Relaxed point defects in Cd4TeS3 (I-42m)

Each is one defect in a periodic cell, named by the atoms that it adds and removes. Nearby atoms may have rearranged, and its site needn't be the most stable one. Unless it was free, the lattice is the bulk crystal's, which may come from another functional.

One Cd vacancy (Cd31S24Te8), relaxed in r2SCAN+rVV10:
63
Lattice="-12.0479 0 0 0 -12.0479 0 18.0718 18.0718 11.9782" pbc="T T T"
Te -12.017 -12.02 0.011
Te -6.048 -12.007 0.003
S -3.014 -9.124 0.066
S -8.991 -3.053 0.057
Cd 1.574 -4.458 1.547
Cd -7.634 -7.62 1.568
Cd -1.618 -7.645 1.6
Cd -4.313 -4.415 1.58
Cd -7.62 -1.594 1.628
Cd -1.593 -1.624 1.559
Cd 1.71 1.596 1.58
Cd -4.476 1.572 1.718
S 2.986 -6.072 3.036
S -2.996 -6.04 3.03
S -5.999 -3.066 2.972
S -0.012 -3.057 2.98
S -2.982 -0.028 2.993
S 3.038 0.009 3.048
S 0.022 2.957 2.976
S -6.128 3.012 3.072
Cd 1.156 4.752 4.239
Cd 4.598 -4.589 4.425
Cd -4.552 -1.493 4.365
Cd 1.295 -1.362 4.395
Cd -4.668 4.636 4.418
Cd -1.401 -4.613 4.462
Cd -1.361 1.305 4.471
Cd 4.571 1.414 4.579
S 6.184 0.005 5.924
Te -2.965 3.061 5.927
Te 3.015 -2.929 5.983
S 0.145 0.112 6.015
S 0.04 6.011 6.037
S 5.908 5.963 6.004
Te 9.049 9.014 6.077
Te 2.864 2.405 6.627
Cd 7.538 1.415 7.547
Cd 4.646 10.822 7.49
Cd 10.749 10.797 7.478
Cd 4.603 4.438 7.571
Cd 1.527 7.403 7.576
Cd 7.29 7.429 7.568
Cd 10.651 4.6 7.656
S 3.102 0.686 8.375
S 12.076 3.001 8.899
S 8.975 6.06 8.943
S 12.005 8.976 8.884
S 6.213 3.06 8.988
S 3.047 5.955 8.988
S 5.924 9.12 8.951
S 9.083 12.039 8.988
Cd 13.553 4.377 10.348
Cd 10.376 7.62 10.343
Cd 7.618 10.455 10.34
Cd 4.461 13.816 10.278
Cd 10.475 13.762 10.283
Cd 4.412 7.606 10.357
Cd 7.741 4.443 10.47
Cd 13.262 10.021 10.721
S 9.034 9.078 11.941
Te 5.928 12.054 11.897
S 15.063 15.091 11.936
Te 12.049 12.11 11.972
